Relaxed structures: P212121 As2O5(110) on Fd-3m C(111)

1 cell of As2O5(110) on 16 of C(111), with [001] along [1-21]; the film is strained by +4.2% and +0.7% in the plane and −1.0% along its normal. The learned potential PET-MAD placed the film on the substrate, for up to three pairs of terminations. DFT then relaxed up to 6 Å on each side of the interface, with the rest of the substrate held and the rest of the film rigid, and the same atoms of each slab alone.

The strained slab of P212121 As2O5(110) alone (40 As and 100 O atoms), relaxed in r2SCAN+rVV10:
140
Lattice="0 8.7173 0 -10.0658 0 0 0 0 33.6" pbc="T T F"
As -9.588 8.247 6.669
O -0.637 4.413 6.822
O -7.891 7.71 6.923
O -6.092 1.628 6.971
O -9.738 0.959 7.777
O -8.321 5.325 7.833
O -0.347 7.108 7.755
As -0.008 5.381 7.928
O -3.025 3.151 8.056
As -7.145 6.646 8.125
O -5.658 7.668 8.08
As -5.734 0.724 8.243
O -3.168 4.575 8.209
O -5.994 5.228 8.227
O -4.123 0.918 8.862
As -4.624 4.88 9.194
O -7.035 0.863 9.429
As -0.11 1.254 9.404
O -1.796 1.051 9.601
O -9.816 2.912 9.563
O -0.611 5.327 9.555
As -3.227 2.287 9.692
O -7.818 7.006 9.658
O -4.823 3.352 9.86
O -4.219 6.136 10.243
O -9.386 0.19 10.439
O -2.245 3.516 10.602
As -7.518 8.441 10.724
As -0.521 4.035 10.813
O -8.771 4.647 11.038
O -5.794 8.007 11.03
O -3.918 1.675 11.231
O -6.313 5.416 11.684
O -7.441 1.123 11.858
As -4.963 6.682 11.885
O -1.121 5.322 12.004
O -8.245 7.373 12.047
O -3.411 7.695 12.005
O -0.148 2.793 12.093
As -7.967 5.675 12.086
As -3.41 0.631 12.435
O -3.987 5.25 12.66
O -1.81 0.957 12.799
As -2.376 5.043 13.136
O -4.71 0.952 13.495
As -7.929 1.27 13.465
O -5.646 7.13 13.468
O -7.536 2.937 13.608
O -2.358 3.403 13.599
As -0.833 2.323 13.676
O -8.497 5.385 13.66
O -9.576 0.985 13.824
O -1.848 6.1 14.354
O -7.104 0.275 14.548
O -9.985 3.519 14.651
As -5.28 8.4 14.694
As -8.271 4.031 14.882
O -6.48 4.644 14.999
O -3.562 7.948 14.965
O -1.641 1.701 15.183
O -4.013 5.407 15.684
O -5.126 1.075 15.877
As -2.669 6.694 15.886
O -8.86 5.342 16.044
O -5.949 7.309 15.995
O -1.144 7.747 16.002
O -7.876 2.8 16.134
As -5.658 5.625 16.095
As -1.11 0.68 16.419
O -1.67 5.25 16.688
O -9.559 0.957 16.827
As -0.059 5.043 17.163
O -2.393 0.952 17.522
As -5.612 1.27 17.492
O -3.329 7.13 17.495
O -5.219 2.937 17.636
O -0.041 3.403 17.626
As -8.582 2.323 17.703
O -6.18 5.385 17.687
O -7.259 0.985 17.851
O -9.597 6.1 18.381
O -4.787 0.275 18.575
O -7.668 3.519 18.678
As -2.963 8.4 18.721
As -5.954 4.031 18.91
O -4.163 4.644 19.026
O -1.245 7.948 18.992
O -9.39 1.701 19.21
O -1.697 5.407 19.712
O -2.809 1.075 19.905
As -0.352 6.694 19.913
O -3.633 7.309 20.022
O -8.893 7.747 20.03
O -6.543 5.342 20.071
As -3.341 5.625 20.122
O -5.559 2.8 20.161
As -8.86 0.68 20.446
O -9.419 5.25 20.715
O -7.242 0.957 20.854
As -7.808 5.043 21.19
As -3.285 1.318 21.503
O -0.988 7.121 21.533
O -0.044 0.966 21.585
O -2.973 3.01 21.574
O -7.794 3.391 21.634
As -6.272 2.349 21.725
O -3.804 5.473 21.739
O -4.935 1.065 21.933
O -7.317 6.118 22.363
O -2.468 0.267 22.524
O -5.42 3.64 22.624
As -0.649 8.402 22.777
As -3.698 4.085 22.889
O -8.987 7.926 23.046
O -1.831 4.568 23.159
O -7.038 1.775 23.352
O -6.393 7.742 23.764
As -7.993 6.695 23.932
O -0.597 0.997 24.036
O -3.38 2.664 23.972
O -9.425 5.445 24.01
O -1.408 7.293 24.049
O -4.18 5.244 24.174
As -1.051 5.636 24.203
As -6.588 0.557 24.424
O -7.084 5.306 24.725
O -5.196 0.898 25.348
O -8.033 0.252 25.416
As -5.479 5.109 25.366
As -4.056 2.326 25.501
O -5.544 3.337 25.556
O -8.15 7.54 25.586
As -1.141 1.052 25.677
O -2.893 0.995 25.819
O -0.806 2.776 25.824
O -1.487 5.339 25.824
O -5.129 6.018 26.639
O -3.316 3.404 26.696
O -0.496 0.099 26.788
As -1.605 3.914 26.942
